Relaxed structures from a DFT study of Ni substituting for Al at the coincidence interface of NiAl(110) with O-terminated α-quartz SiO2(0001)

They can include metastable forms and reference structures, such as a clean host or a free molecule. Learned potentials proposed many of the starting structures, and made any amorphous part.

A periodic cell (Al91Ni93O96Si40, net moment 0.9 μB), relaxed in r2SCAN with the first 54 atoms held:
320
Lattice="8.5906 0 0 0 20.2483 0 -0.2055 -1.1179 22.9978" pbc="T T T"
Al 0.323 1.729 0.011
Al 5.979 9.548 0.025
Al 0.394 13.598 -0.001
Ni 4.376 11.595 0.145
Ni 4.623 15.631 0.084
Ni 7.573 15.771 0.084
Al 6.074 5.73 0.183
Ni 1.766 19.882 0.2
Ni 4.412 19.917 0.238
Ni 7.407 20.069 0.189
Ni 7.306 3.6 0.286
Ni 2.131 4.267 0.263
Ni 1.568 7.398 0.301
Ni 7.726 11.599 0.334
Ni 4.506 3.777 0.377
Ni 7.671 7.635 0.387
Ni 3.167 9.546 0.438
Ni 1.755 11.624 0.533
O 2.204 10.683 20.132
Si 1.721 12.199 20.113
Si 6.151 -0.818 20.418
Si 1.805 7.101 20.401
Si 5.924 9.851 20.381
Si 6.051 14.707 20.443
Si 1.688 17.089 20.406
Si 5.831 4.633 20.533
Si 1.35 2.234 20.606
O 5.475 0.411 21.19
O 1.165 8.38 21.202
O 6.087 8.532 21.294
O 2.344 15.921 21.348
O 1.01 3.581 21.419
O 5.422 11.062 21.354
O 6.557 13.489 21.383
O 5.229 15.69 21.448
O 6.41 18.176 21.432
O 2.326 6.003 21.451
Al 2.36 9.73 21.535
O 0.728 17.831 21.503
O 6.87 3.853 21.569
O 1.46 12.817 21.64
O 1.416 0.973 21.668
O 4.889 5.296 21.715
Al -0.101 4.444 22.546
Al 3.287 5 22.596
Al 5.874 12.322 22.563
Al 5.809 16.915 22.613
Al 5.644 0.659 22.918
Al 0.334 8.46 22.94
Al 3.006 16.685 22.894
Al 0.069 16.781 22.876
Al 2.833 0.674 22.972
Al 2.891 12.56 22.989
Ni 1.487 14.754 22.977
Ni 4.699 13.731 1.824
Ni 4.662 17.789 1.836
Ni 7.374 17.813 1.769
Ni 7.427 13.737 1.918
Al 3.175 15.744 1.941
Ni 1.737 17.768 1.906
Ni 7.423 1.649 2.007
Al 0.364 3.654 2.034
Al 0.328 15.735 1.969
Al 6.059 15.759 1.977
Al 0.269 19.82 2.047
Ni 1.721 1.558 2.066
Ni 4.567 1.607 2.076
Ni 4.497 5.673 2.07
Ni 7.556 5.651 2.069
Al 6.012 7.648 2.091
Al 3.198 7.734 2.06
Ni 7.483 9.662 2.059
Al 6.047 11.708 2.068
Ni 1.757 13.705 2.096
Al 3.125 19.813 2.124
Al 6.003 19.862 2.062
Al 6 3.66 2.204
Ni 1.769 5.7 2.188
Ni 4.722 9.705 2.191
Al 3.27 11.685 2.25
Al 3.118 3.592 2.253
Al 0.373 7.697 2.27
Ni 1.693 9.719 2.318
Al 0.284 11.715 2.319
Al 0.268 17.766 3.919
Al 3.19 17.769 3.941
Al 6.033 13.743 4.046
Ni 1.753 15.746 3.955
Ni 7.456 15.746 4.003
Ni 4.624 15.768 3.98
Al 6.039 17.786 3.963
Al 0.281 1.59 4.092
Al 3.141 1.579 4.138
Al 6.035 1.593 4.111
Ni 7.495 3.615 4.109
Al 6.035 5.634 4.112
Ni 4.607 7.649 4.085
Ni 7.45 7.645 4.117
Al 0.298 13.746 4.109
Al 3.222 13.743 4.076
Ni 1.687 19.804 4.076
Ni 4.601 19.804 4.066
Ni 7.458 19.81 4.068
Ni 1.683 3.61 4.181
Ni 4.593 3.611 4.176
Al 0.317 5.641 4.15
Al 3.166 5.642 4.176
Ni 1.794 7.679 4.185
Al 0.29 9.695 4.227
Al 3.215 9.69 4.205
Al 6.069 9.682 4.162
Ni 1.779 11.713 4.239
Ni 4.665 11.706 4.218
Ni 7.424 11.737 4.22
Ni 1.724 17.792 5.885
Al 0.358 15.744 6.041
Al 3.143 15.754 6.033
Al 6.035 15.755 6.049
Ni 4.575 17.794 6.001
Ni 7.49 17.755 5.983
Ni 4.605 1.608 6.143
Ni 7.486 5.649 6.149
Al 6.031 7.647 6.131
Ni 1.775 13.713 6.141
Al 0.294 19.805 6.113
Al 3.138 19.822 6.081
Al 6.034 19.806 6.082
Ni 1.68 1.582 6.181
Ni 7.483 1.577 6.176
Al 0.3 3.624 6.215
Al 3.122 3.61 6.173
Al 6.073 3.601 6.179
Ni 4.621 5.6 6.167
Ni 1.71 5.663 6.189
Al 0.311 7.679 6.193
Al 3.202 7.659 6.176
Ni 1.755 9.708 6.234
Ni 4.641 9.682 6.219
Ni 7.46 9.69 6.188
Al 0.303 11.717 6.241
Al 3.211 11.711 6.221
Al 6.053 11.736 6.243
Ni 4.613 13.743 6.153
Ni 7.467 13.744 6.173
Ni 4.487 15.789 8.031
Ni 7.597 15.756 8.027
Al 0.359 17.771 7.954
Al 3.083 17.794 7.956
Al 6.036 17.756 7.968
Al 3.149 1.58 8.108
Ni 4.549 3.593 8.14
Al 3.152 5.627 8.145
Al 6.095 5.63 8.129
Ni 4.551 19.782 8.057
Ni 7.47 19.788 8.134
Al 6.041 1.523 8.153
Al 0.284 1.575 8.237
Al 0.277 5.691 8.236
Ni 4.618 7.635 8.163
Ni 1.811 7.684 8.181
Ni 7.413 7.683 8.151
Al 0.287 9.688 8.209
Al 3.214 9.676 8.206
Al 6.069 9.683 8.18
Al 0.376 13.724 8.151
Al 3.22 13.717 8.198
Al 5.967 13.832 8.236
Ni 1.723 19.833 8.224
Ni 1.715 3.629 8.316
Ni 7.544 3.603 8.266
Ni 1.803 11.708 8.27
Ni 4.642 11.702 8.269
Ni 7.41 11.777 8.327
Ni 1.785 15.702 8.284
Ni 6.081 15.834 9.846
Ni 4.55 17.749 9.764
Ni 7.482 17.821 9.795
Ni 4.659 5.643 9.949
Ni 7.503 13.802 9.941
Ni 4.562 1.565 9.996
Ni 1.768 5.681 10.037
Ni 4.716 9.664 10.038
Ni 1.683 17.803 9.954
Ni 1.83 1.581 10.056
Ni 7.377 1.632 10.139
Al 5.97 3.582 10.083
Ni 7.391 5.585 10.149
Ni 0.278 7.631 10.059
Ni 7.433 9.588 10.084
Ni 1.728 9.672 10.051
Ni 1.797 13.637 10.107
Ni 6.013 7.632 10.154
Ni 5.926 19.718 10.172
Al 0.132 -0.393 10.341
Al 3.262 11.602 10.35
Al 0.307 11.736 10.315
Al 3.292 15.807 10.349
Al 0.249 15.853 10.316
Al 3.297 -0.509 10.438
Al 3.272 7.658 10.42
Al 3.242 3.656 10.488
Al 6.049 11.778 10.549
Al 0.381 3.587 10.599
O 4.575 12.347 11.624
O 3.158 14.537 11.649
O 7.63 11.257 11.676
Al 6.009 17.508 11.659
O 0.202 15.34 12.024
Al 5.544 0.885 12.091
O 3.609 4.143 12.248
Al 0.967 8.013 12.191
Al 1.368 18.361 12.177
O 0.323 -0.43 12.312
O 0.643 4.187 12.299
Al 5.297 5.428 12.25
O 7.098 5.639 12.271
O 2.794 7.949 12.268
O 2.919 19.205 12.533
O 7.119 1.442 12.638
Si 3.952 13.513 12.648
O 4.619 17.172 12.692
O 7.238 17.38 12.89
O 4.461 1.732 13.149
O 0.495 9.416 13.072
Si 8.359 5.202 13.163
O 4.996 6.843 13.173
Si 8.168 10.711 13.161
Si 8.214 16.183 13.237
Si 8.288 0.655 13.38
Si 4.03 18.434 13.435
Si 4.013 3.193 13.501
Si 3.842 7.84 13.533
O 5.137 14.28 13.469
O 0.652 6.612 13.678
O 2.969 12.719 13.701
O 0.997 17.237 13.679
O 5.244 19.522 13.725
O 0.419 11.955 13.79
O 0.807 1.69 13.926
O 5.304 4.197 13.915
O 4.438 9.284 13.964
O 6.842 10.388 14.001
O 7.567 15.187 14.348
O 7.794 4.617 14.581
O 7.659 -0.163 14.652
O 2.938 3.099 14.702
Si 1.763 12.183 14.674
O 2.99 7.223 14.763
Si 6.088 14.599 14.759
O 3.299 17.942 14.8
Si 5.721 9.659 14.88
Si 6.163 -0.581 15.092
Si 1.822 17.394 15.134
Si 1.741 2.107 15.172
Si 6.317 4.412 15.205
Si 1.464 6.954 15.153
O 2.032 10.778 15.458
O 6.245 13.2 15.545
O 6.286 8.313 15.591
O 1.727 15.921 15.698
O 2.229 0.709 15.821
O 0.937 8.318 15.841
O 1.503 13.309 15.806
O 5.441 15.699 15.765
O 6.134 18.264 15.851
O 5.469 0.566 15.978
O 5.838 5.707 16.024
O 5.29 10.727 16
O 6.225 3.092 16.099
O 1.415 5.664 16.103
O 1.152 18.496 16.085
O 0.98 2.989 16.299
Si 1.545 9.672 16.554
Si 5.731 12.134 16.648
Si 6.053 7.166 16.701
Si 1.573 14.651 16.683
Si 5.755 16.962 16.734
Si 1.713 -0.423 16.852
Si 5.679 1.83 16.95
Si 1.244 4.377 17.084
O 2.833 9.265 17.435
O 4.399 12.646 17.392
O 0.365 10.262 17.491
O 0.204 14.778 17.534
O 4.261 2.213 17.625
O 7.385 7.067 17.623
O 4.758 7.495 17.596
O 2.88 14.725 17.622
O 4.407 17.216 17.602
O 0.469 0.133 17.691
O 6.931 11.937 17.69
O 7.057 16.723 17.666
O 2.986 -0.807 17.751
O -0.11 4.646 17.937
O 2.58 4.228 18.017
O 6.764 1.447 18.061
Si 3.863 8.546 18.443
Si 3.845 13.729 18.443
Si 8.054 11.138 18.515
Si 8.145 15.891 18.52
Si 3.873 18.39 18.594
Si 3.602 3.176 18.741
Si 7.953 5.989 18.682
Si 8.04 0.767 18.758
O 0.805 16.748 19.088
O 4.819 9.602 19.199
O 0.371 12.283 19.234
O 5.108 14.416 19.159
O 5.209 19.065 19.156
O 0.65 6.567 19.431
O 0.178 1.963 19.548
O 4.845 3.885 19.509
O 3.047 7.691 19.555
O 7.331 10.214 19.628
O 2.928 13.099 19.585
O 6.744 5.646 19.693
O 7.587 -0.395 19.775
O 2.764 2.323 19.825
O 7.416 15.314 19.828
O 2.961 17.906 19.83

A periodic cell (Al91Ni93O96Si40, net moment 0.8 μB), relaxed in r2SCAN with the first 54 atoms held:
320
Lattice="8.5906 0 0 0 20.2483 0 -0.2055 -1.1179 22.9978" pbc="T T T"
Al 0.323 1.729 0.011
Al 5.979 9.548 0.025
Al 0.394 13.598 -0.001
Ni 4.376 11.595 0.145
Ni 4.623 15.631 0.084
Ni 7.573 15.771 0.084
Al 6.074 5.73 0.183
Ni 1.766 19.882 0.2
Ni 4.412 19.917 0.238
Ni 7.407 20.069 0.189
Ni 7.306 3.6 0.286
Ni 2.131 4.267 0.263
Ni 1.568 7.398 0.301
Ni 7.726 11.599 0.334
Ni 4.506 3.777 0.377
Ni 7.671 7.635 0.387
Ni 3.167 9.546 0.438
Ni 1.755 11.624 0.533
O 2.204 10.683 20.132
Si 1.721 12.199 20.113
Si 6.151 -0.818 20.418
Si 1.805 7.101 20.401
Si 5.924 9.851 20.381
Si 6.051 14.707 20.443
Si 1.688 17.089 20.406
Si 5.831 4.633 20.533
Si 1.35 2.234 20.606
O 5.475 0.411 21.19
O 1.165 8.38 21.202
O 6.087 8.532 21.294
O 2.344 15.921 21.348
O 1.01 3.581 21.419
O 5.422 11.062 21.354
O 6.557 13.489 21.383
O 5.229 15.69 21.448
O 6.41 18.176 21.432
O 2.326 6.003 21.451
Al 2.36 9.73 21.535
O 0.728 17.831 21.503
O 6.87 3.853 21.569
O 1.46 12.817 21.64
O 1.416 0.973 21.668
O 4.889 5.296 21.715
Al -0.101 4.444 22.546
Al 3.287 5 22.596
Al 5.874 12.322 22.563
Al 5.809 16.915 22.613
Al 5.644 0.659 22.918
Al 0.334 8.46 22.94
Al 3.006 16.685 22.894
Al 0.069 16.781 22.876
Al 2.833 0.674 22.972
Al 2.891 12.56 22.989
Ni 1.487 14.754 22.977
Ni 4.694 13.723 1.822
Ni 4.657 17.78 1.838
Ni 7.37 17.803 1.771
Ni 7.422 13.728 1.916
Al 3.171 15.735 1.941
Ni 1.733 17.76 1.903
Ni 7.418 1.641 2.008
Al 0.357 3.644 2.04
Al 0.324 15.724 1.967
Al 6.053 15.748 1.977
Al 0.264 19.811 2.047
Ni 1.715 1.547 2.069
Ni 4.562 1.6 2.079
Ni 7.548 5.642 2.068
Ni 4.486 5.667 2.063
Al 6.003 7.641 2.089
Al 3.19 7.728 2.062
Ni 7.474 9.655 2.069
Al 6.041 11.698 2.073
Ni 1.753 13.697 2.098
Al 3.121 19.803 2.125
Al 5.998 19.853 2.063
Al 5.994 3.649 2.205
Ni 1.758 5.692 2.183
Ni 4.715 9.697 2.201
Al 3.109 3.58 2.254
Al 0.363 7.687 2.271
Ni 1.683 9.708 2.318
Al 0.281 11.703 2.323
Al 3.263 11.672 2.256
Al 0.26 17.749 3.916
Al 3.18 17.753 3.94
Al 6.023 13.721 4.044
Ni 1.744 15.729 3.953
Ni 4.612 15.746 3.983
Ni 7.45 15.727 4
Al 6.03 17.767 3.963
Al 0.269 1.573 4.101
Al 3.13 1.56 4.145
Al 6.026 1.574 4.113
Ni 7.481 3.598 4.117
Al 0.306 5.622 4.144
Al 6.019 5.616 4.106
Ni 4.597 7.634 4.088
Ni 7.433 7.628 4.116
Al 0.292 13.726 4.112
Al 3.207 13.721 4.081
Ni 1.675 19.788 4.076
Ni 4.594 19.787 4.069
Ni 7.449 19.788 4.068
Ni 1.673 3.59 4.19
Ni 4.58 3.588 4.178
Al 3.153 5.622 4.168
Ni 1.781 7.659 4.179
Al 0.281 9.676 4.235
Al 3.194 9.671 4.214
Al 6.059 9.665 4.174
Ni 4.65 11.683 4.233
Ni 7.419 11.718 4.228
Ni 1.762 11.691 4.257
Ni 1.709 17.764 5.879
Al 0.348 15.713 6.043
Al 3.126 15.723 6.031
Al 6.025 15.725 6.046
Ni 7.481 17.725 5.982
Ni 4.562 17.763 6
Ni 4.598 1.564 6.149
Ni 7.465 5.616 6.127
Al 6.017 7.618 6.145
Ni 4.602 13.717 6.142
Al 0.281 19.779 6.115
Al 3.12 19.792 6.079
Al 6.024 19.773 6.083
Ni 7.459 1.546 6.188
Ni 1.663 1.56 6.198
Al 0.276 3.593 6.23
Al 3.115 3.576 6.188
Al 6.05 3.563 6.185
Ni 1.698 5.635 6.176
Ni 4.596 5.57 6.155
Al 0.274 7.646 6.183
Al 3.189 7.632 6.168
Ni 4.62 9.651 6.223
Ni 7.449 9.657 6.204
Al 3.193 11.675 6.238
Ni 1.754 13.676 6.162
Ni 7.457 13.718 6.163
Ni 1.726 9.672 6.263
Al 0.282 11.68 6.266
Al 6.043 11.706 6.253
Al 3.069 17.753 7.95
Ni 4.476 15.743 8.025
Ni 7.579 15.715 8.025
Al 0.346 17.73 7.953
Al 6.019 17.718 7.965
Ni 4.532 19.742 8.047
Al 3.134 1.543 8.116
Al 3.141 5.59 8.138
Al 6.046 5.572 8.097
Ni 1.762 7.649 8.12
Ni 7.453 19.745 8.135
Al 0.25 1.543 8.248
Al 6.029 1.488 8.185
Ni 4.555 3.547 8.183
Al 0.261 5.649 8.201
Ni 4.595 7.614 8.159
Ni 7.381 7.611 8.187
Al 3.203 9.63 8.23
Al 6.04 9.641 8.177
Al 0.349 13.672 8.169
Al 3.208 13.671 8.201
Al 5.952 13.783 8.237
Ni 1.708 19.795 8.221
Ni 1.697 3.584 8.322
Ni 7.486 3.566 8.312
Al 0.232 9.639 8.251
Ni 1.791 11.663 8.295
Ni 4.626 11.652 8.275
Ni 1.769 15.652 8.279
Ni 7.356 11.707 8.392
Ni 6.067 15.794 9.845
Ni 4.531 17.703 9.761
Ni 7.461 17.782 9.791
Ni 4.645 5.809 9.929
Ni 7.484 13.763 9.944
Ni 1.677 17.753 9.945
Ni 4.54 1.533 10.003
Ni 1.743 5.604 10.001
Ni 1.795 1.53 10.053
Ni 7.363 5.61 10.066
Ni 0.352 7.616 10.07
Ni 7.29 9.353 10.149
Ni 4.742 9.486 10.085
Ni 1.696 9.689 10.061
Ni 1.791 13.581 10.114
Ni 7.358 1.591 10.187
Al 5.945 3.594 10.214
Ni 5.895 19.677 10.166
Al 0.128 -0.445 10.321
Al 0.269 11.672 10.34
Al 0.234 15.809 10.311
Al 3.281 15.759 10.333
Al 3.211 3.625 10.45
Al 3.046 7.648 10.387
Al 3.28 11.528 10.357
Al 3.289 19.699 10.435
Al 0.317 3.563 10.557
Al 6.049 11.582 10.632
Al 6.129 7.461 11.247
O 4.567 12.282 11.636
O 3.162 14.486 11.63
Al 5.989 17.463 11.656
O 7.622 11.41 11.76
Ni 5.323 5.077 12.046
O 0.205 15.308 12.025
Al 5.479 0.844 12.112
O 7.242 6.118 12.107
O 3.457 4.044 12.193
O 0.487 4.258 12.217
Al 0.944 8.179 12.206
Al 1.364 18.319 12.162
O 0.327 -0.468 12.288
O 2.756 8.053 12.268
O 7.11 1.378 12.527
O 2.914 19.175 12.508
Si 3.951 13.472 12.641
O 4.619 17.147 12.723
O 5.167 7.214 12.775
O 7.238 17.353 12.871
Si 8.33 5.382 13.063
O 4.467 1.74 13.184
O 0.433 9.512 13.156
Si 8.112 10.812 13.231
Si 8.211 16.158 13.23
Si 8.27 0.628 13.327
Si 3.895 7.905 13.434
Si 4.019 18.422 13.432
Si 3.951 3.197 13.479
O 5.135 14.247 13.461
O 0.729 6.67 13.638
O 2.948 12.709 13.697
O 0.991 17.217 13.678
O 5.222 19.531 13.708
O 0.756 1.688 13.886
O 0.367 12.025 13.904
O 5.164 4.22 13.976
O 6.75 10.457 14.005
O 4.347 9.327 14.07
O 7.559 15.17 14.344
O 7.664 4.778 14.422
O 7.638 -0.17 14.606
O 3.171 7.023 14.599
O 2.863 3.09 14.669
Si 1.764 12.208 14.71
Si 6.077 14.593 14.755
O 3.279 17.962 14.802
Si 5.677 9.693 14.92
Si 6.147 -0.563 15.077
Si 1.682 2.1 15.142
Si 1.63 6.901 15.071
Si 1.808 17.399 15.135
Si 6.255 4.464 15.158
O 2.051 10.8 15.471
O 6.288 8.336 15.575
O 6.229 13.205 15.56
O 5.434 15.713 15.744
O 1.734 15.932 15.712
O 2.183 0.707 15.793
O 1.159 8.28 15.774
O 6.11 18.286 15.844
O 5.487 0.613 15.947
O 1.56 13.326 15.855
O 1.483 5.623 16.024
O 5.815 5.742 16.031
O 6.291 3.142 16.074
O 5.276 10.731 16.072
O 1.127 18.497 16.083
O 0.924 2.985 16.272
Si 1.584 9.671 16.541
Si 6.05 7.196 16.699
Si 5.726 12.151 16.679
Si 1.582 14.676 16.713
Si 5.747 16.972 16.721
Si 1.7 -0.421 16.843
Si 5.713 1.883 16.915
Si 1.248 4.373 17.04
O 0.338 10.208 17.441
O 4.391 12.675 17.407
O 2.842 9.327 17.48
O 0.198 14.791 17.539
O 4.29 2.254 17.594
O 7.377 7.105 17.629
O 4.748 7.531 17.582
O 4.402 17.223 17.593
O 2.984 -0.802 17.73
O 0.47 0.137 17.699
O 6.942 11.947 17.699
O 2.875 14.769 17.67
O 7.049 16.732 17.653
O -0.101 4.694 17.88
O 6.776 1.469 18.038
O 2.568 4.211 17.994
Si 3.862 8.564 18.456
Si 8.063 11.11 18.492
Si 3.837 13.75 18.462
Si 8.135 15.906 18.52
Si 3.867 18.398 18.585
Si 3.602 3.178 18.726
Si 7.953 6.006 18.666
Si 8.035 0.779 18.754
O 0.796 16.76 19.09
O 4.816 9.614 19.211
O 0.393 12.255 19.201
O 5.11 14.428 19.162
O 5.203 19.066 19.158
O 0.646 6.571 19.433
O 4.829 3.892 19.517
O 0.169 1.97 19.556
O 3.049 7.689 19.554
O 7.332 10.202 19.616
O 2.93 13.106 19.603
O 6.749 5.629 19.674
O 7.579 -0.386 19.766
O 2.758 2.317 19.804
O 7.412 15.323 19.828
O 2.954 17.91 19.82

A slab (Al91Ni93O96Si40, net moment 1.6 μB), relaxed in r2SCAN with the first 54 atoms held:
320
Lattice="8.5906 0 0 0 20.2483 0 0 0 36.5" pbc="T T F"
Si 1.721 12.199 15.049
O 2.204 10.683 15.067
Si 1.805 7.101 15.336
Si 5.924 9.851 15.316
Si 1.688 17.089 15.341
Si 6.051 14.707 15.378
Si 6.151 19.43 15.353
Si 1.35 2.234 15.541
Si 5.831 4.633 15.468
O 5.475 0.411 16.125
O 1.165 8.38 16.137
O 6.087 8.532 16.229
O 5.422 11.062 16.289
O 6.557 13.489 16.318
O 2.344 15.921 16.283
O 1.01 3.581 16.354
O 2.326 6.003 16.386
O 5.229 15.69 16.383
O 0.728 17.831 16.438
O 6.41 18.176 16.367
O 6.87 3.853 16.504
Al 2.36 9.73 16.47
O 1.416 0.973 16.603
O 4.889 5.296 16.65
O 1.46 12.817 16.575
Al 8.49 4.444 17.481
Al 3.287 5 17.531
Al 5.874 12.322 17.498
Al 5.809 16.915 17.548
Al 3.006 16.685 17.829
Al 0.069 16.781 17.811
Al 0.117 0.612 17.944
Al 2.833 0.674 17.907
Al 5.644 0.659 17.853
Al 0.334 8.46 17.875
Al 0.188 12.48 17.932
Al 2.891 12.56 17.924
Ni 1.487 14.754 17.912
Al 5.774 8.43 17.958
Ni 4.417 14.513 18.017
Ni 7.367 14.653 18.017
Al 5.869 4.613 18.116
Ni 4.17 10.477 18.078
Ni 1.561 18.764 18.133
Ni 7.201 18.951 18.122
Ni 7.101 2.482 18.219
Ni 1.925 3.15 18.195
Ni 1.363 6.28 18.234
Ni 4.206 18.799 18.171
Ni 4.3 2.659 18.31
Ni 7.466 6.517 18.319
Ni 7.521 10.481 18.267
Ni 2.962 8.428 18.371
Ni 1.549 10.507 18.466
O 3.621 18.62 6.503
O 4.513 12.818 6.593
O 8.091 16.008 6.604
O 0.292 10.146 6.722
O 0.005 0.394 6.842
O 4.613 2.854 6.846
O 8.555 5.292 6.85
O 4.349 7.269 6.87
O 5.251 11.876 7.676
O 0.921 4.362 7.765
O 5.013 16.925 7.788
O 0.909 19.724 7.813
O 5.272 1.83 7.907
O 0.966 9.303 7.921
Si 7.526 16.324 8.049
Si 3.848 18.123 8.016
O 5.217 6.63 8.071
Si 4.05 12.869 8.143
Si 8.335 10.336 8.233
O 6.291 17.476 8.171
Si 8.286 0.368 8.428
Si 4.066 2.819 8.366
Si 8.296 5.2 8.441
Si 3.971 7.627 8.402
O 2.629 12.286 8.58
O 6.916 9.771 8.678
O 6.962 14.955 8.741
O 2.578 17.403 8.697
O 2.62 2.278 8.757
O 7.056 4.422 9.073
O 2.668 7.04 9.104
O 4.365 9.041 9.066
O 0.115 11.643 9.105
O 4.424 14.099 9.107
O 8.552 17.045 9.09
O 4.402 19.227 9.072
O 7.015 19.918 9.058
O 0.129 1.599 9.385
O 4.447 3.978 9.425
O 0.092 6.423 9.422
Si 5.734 9.573 9.749
Si 1.529 12.128 9.748
Si 5.808 14.618 9.795
Si 1.382 17.336 9.763
Si 5.694 19.638 9.93
Si 1.564 2.073 9.953
Si 5.845 4.386 10.131
Si 1.427 6.998 10.13
O 5.403 10.953 10.513
O 1.348 13.518 10.524
O 1.287 18.725 10.611
O 5.352 0.792 10.682
O 1.101 8.476 10.689
O 5.471 15.912 10.69
O 1.327 3.46 10.762
O 5.668 5.837 10.816
O 6.233 8.46 10.813
O 2.006 10.986 10.791
O 6.308 13.432 10.779
O 1.712 16.149 10.814
O 2.147 0.959 10.964
O 6 18.515 11.058
O 6.157 3.274 11.269
O 1.823 5.998 11.356
Si 1.654 9.666 11.636
Si 5.829 12.111 11.555
Si 1.589 14.737 11.551
Si 6.063 7.129 11.69
Si 5.788 17.074 11.747
Si 1.778 19.813 11.689
Si 5.725 1.823 11.85
Si 1.515 4.523 11.953
O 3.014 9.156 12.33
O 2.977 14.538 12.372
O 7.461 6.892 12.469
O 7.064 11.631 12.46
O 4.531 12.423 12.475
O 0.285 14.746 12.534
O 3.071 19.315 12.512
O 7.151 16.767 12.577
O 4.382 2.005 12.744
O 0.517 10.003 12.729
O 4.487 17.105 12.73
O 0.581 20.115 12.731
O 6.929 1.279 12.767
O 0.125 4.592 12.814
O 4.872 7.339 12.763
O 2.749 4.112 12.925
Si 3.886 13.627 13.338
Si 3.948 8.472 13.431
Si 8.174 15.881 13.443
Si 8.122 11.023 13.493
Si 3.877 18.368 13.533
Si 8.122 0.66 13.641
Si 8.047 5.868 13.561
Si 3.683 3.057 13.72
O 0.822 16.733 14.042
O 4.851 9.607 14.132
O 5.101 14.361 14.114
O 5.176 19.107 14.118
O 0.358 12.251 14.18
O 0.23 1.9 14.435
O 0.664 6.548 14.374
O 4.873 3.827 14.5
O 2.901 13.115 14.499
O 6.825 5.526 14.576
O 3.068 7.731 14.57
O 7.354 10.218 14.66
O 7.588 19.859 14.745
O 2.797 2.309 14.841
O 7.402 15.331 14.755
O 2.925 17.975 14.787
Ni 7.177 16.688 19.721
Ni 4.481 12.613 19.767
Ni 7.213 12.614 19.827
Ni 4.452 16.677 19.782
Ni 7.219 0.533 19.924
Al 0.12 14.62 19.905
Al 2.964 14.635 19.874
Al 5.851 14.643 19.902
Ni 1.525 16.651 19.851
Ni 1.517 0.436 19.986
Ni 4.361 0.493 19.99
Al 0.157 2.539 19.958
Ni 7.342 4.53 20.019
Ni 4.296 4.556 20.012
Al 5.811 6.529 20.037
Al 2.989 6.613 20.007
Ni 7.271 8.549 20
Al 5.836 10.588 19.981
Ni 1.553 12.591 20.021
Al 0.061 18.697 19.987
Al 5.801 18.74 19.99
Al 5.795 2.547 20.126
Ni 1.555 4.577 20.137
Ni 4.518 8.58 20.13
Al 2.92 18.687 20.059
Al 2.912 2.479 20.175
Al 0.156 6.573 20.217
Ni 1.48 8.594 20.248
Al 0.078 10.595 20.238
Al 3.06 10.557 20.169
Ni 1.546 14.635 21.893
Ni 7.242 14.641 21.926
Ni 4.416 14.656 21.899
Al 0.067 16.653 21.903
Al 2.978 16.654 21.91
Al 5.835 16.668 21.914
Al 0.065 0.47 21.993
Al 2.957 0.456 22.041
Al 5.824 0.473 22.019
Ni 7.281 2.499 22.02
Al 0.08 12.637 22.015
Al 3.019 12.632 21.996
Al 5.82 12.634 21.954
Ni 1.486 18.681 22.016
Ni 4.413 18.671 21.998
Ni 7.237 18.687 22.01
Ni 1.481 2.491 22.085
Ni 4.391 2.499 22.082
Al 0.099 4.527 22.109
Al 2.968 4.53 22.115
Al 5.829 4.521 22.065
Ni 4.41 6.54 22.051
Ni 7.228 6.525 22.094
Ni 1.587 6.556 22.136
Al 2.999 8.569 22.136
Al 5.864 8.561 22.109
Ni 1.571 10.607 22.139
Ni 4.457 10.594 22.11
Ni 7.202 10.621 22.106
Al 0.076 8.571 22.159
Ni 1.535 16.664 23.912
Ni 1.502 0.483 24.001
Ni 1.564 12.608 24.03
Ni 7.218 12.627 24.04
Al 0.105 14.641 23.954
Al 2.97 14.646 23.952
Al 5.819 14.654 23.961
Ni 4.412 16.686 23.986
Ni 7.229 16.667 24.008
Al 0.08 18.689 24.019
Al 2.962 18.695 24.004
Al 5.822 18.696 24.048
Ni 4.426 0.477 24.054
Ni 7.232 0.475 24.057
Al 0.079 2.514 24.096
Al 2.958 2.502 24.086
Al 5.84 2.491 24.095
Ni 1.53 4.545 24.127
Ni 4.422 4.498 24.125
Al 0.096 6.55 24.126
Al 2.999 6.544 24.141
Al 5.82 6.532 24.142
Ni 4.423 8.56 24.138
Al 0.093 10.6 24.1
Al 2.99 10.595 24.108
Al 5.838 10.603 24.128
Ni 4.421 12.62 24.091
Ni 7.242 4.529 24.151
Ni 1.535 8.576 24.165
Ni 7.26 8.565 24.161
Al 0.165 16.657 25.934
Al 0.132 0.471 25.993
Al 2.916 0.47 25.973
Al 0.094 12.629 25.994
Ni 1.546 14.623 25.981
Ni 4.365 14.686 25.956
Ni 7.274 14.67 25.95
Al 2.919 16.671 25.963
Ni 1.535 18.691 26.02
Ni 4.35 18.696 26.045
Ni 1.534 2.513 26.094
Ni 4.385 2.47 26.11
Ni 7.27 2.486 26.114
Al 0.116 4.549 26.145
Al 2.965 4.521 26.116
Ni 7.232 6.537 26.145
Ni 1.564 6.567 26.114
Al 2.994 8.583 26.14
Ni 1.529 10.596 26.102
Ni 4.412 10.607 26.095
Ni 7.263 10.606 26.11
Al 2.998 12.621 26.112
Al 5.79 16.684 26.111
Ni 7.279 18.67 26.054
Al 5.83 0.436 26.165
Al 5.813 4.474 26.198
Ni 4.405 6.547 26.202
Al 0.097 8.545 26.194
Al 5.821 8.575 26.151
Al 5.781 12.699 26.206
Ni 4.17 0.447 27.927
Ni 1.554 0.493 27.945
Ni 7.46 0.479 27.946
Ni 1.483 12.646 27.928
Ni 7.352 12.61 27.944
Ni 4.2 16.618 27.946
Ni 7.449 16.697 27.872
Ni 1.559 4.476 28.046
Ni 5.872 14.757 27.955
Ni 1.493 16.668 28.025
Ni 5.815 2.362 28.131
Ni 7.301 4.517 28.082
Ni 4.314 4.625 28.109
Ni 0.133 6.488 28.096
Ni 7.226 8.627 28.106
Ni 1.583 8.651 28.086
Ni 4.396 8.654 28.082
Al 0.061 14.601 28.054
Al 2.998 14.586 28.071
Ni 5.802 18.681 28.105
Al 0.115 18.755 28.098
Al 0.08 2.504 28.211
Al 3.032 2.523 28.225
Al 5.849 10.642 28.164
Al 0.114 10.651 28.218
Al 2.964 10.683 28.163
Al 2.99 18.665 28.175
Al 2.857 6.591 28.267
Al 5.903 6.597 28.266
Al 5.803 0.378 29.52
Al 5.856 16.713 29.561
Al 5.798 3.954 29.766
Al 0.129 8.004 29.79
Al 0.014 16.662 29.955
